Computed properties of AlGaSe3 (P3m1)

This crystal was built from ScInSe3 (P3m1; itself a randomly generated crystal) by replacing In by Ga, then replacing Sc by Al.

Method
Structure relaxed by PBE+D3(BJ) in the program VASP. Also run on that structure: G0W0@PBE (VASP) and r2SCAN (GPAW).

Computing times, on virtual CPUs of a shared server
Method | k-points | One run
PBE+D3(BJ) (VASP) | 7×7×3 | not given
r2SCAN (GPAW) | 7×7×3 | 68 s on 2 CPUs
PBE0 (VASP) | 4×4×2 | not given
G0W0@PBE (VASP) | 3×3×1 | not given
One run is the wall time to compute the 5-atom cell from scratch, at fixed geometry with those k-points, plus any analysis of its bands, orbitals and charges, which differs between methods.

The G0W0@PBE k-mesh misses a band edge, which was reached by a step of 0.09 eV along the PBE+D3(BJ) bands.

Properties
Band gap (eV): PBE+D3(BJ) gives 1.32, G0W0@PBE gives 2.20, r2SCAN gives 1.81
Formation energy (eV/atom): PBE+D3(BJ) gives −0.697
Volume per atom (Å³): PBE+D3(BJ) gives 22.67
Mean static permittivity: PBE+D3(BJ) gives 11.9
Bulk modulus (GPa): PBE+D3(BJ) gives 40

In PBE+D3(BJ) the gap is indirect; the valence edge is mainly Se p; the conduction edge is mainly Ga s, Se s and Se p. Local-orbital vdW-DF in the program SIESTA disagrees on the volume per atom, giving 25.71 Å³. The hybrid PBE0 in the program VASP disagrees on the band gap, giving 2.96 eV.

Stability
At 0 K, PBE+D3(BJ) finds no imaginary vibration at the zone centre, though local-orbital vdW-DF in the program SIESTA finds it unstable against strain.

Structure
data_AlGaSe3
_symmetry_space_group_name_H-M 'P3m1'
_symmetry_Int_Tables_number 156
_cell_length_a 3.759
_cell_length_b 3.759
_cell_length_c 9.261
_cell_angle_alpha 90
_cell_angle_beta 90
_cell_angle_gamma 120
loop_
_atom_site_label
_atom_site_fract_x
_atom_site_fract_y
_atom_site_fract_z
Al1 0.3333 0.6667 0.1771
Se1 0.6667 0.3333 0.0412
Se2 0 0 0.3381
Se3 0.3333 0.6667 0.7171
Ga1 0 0 0.5942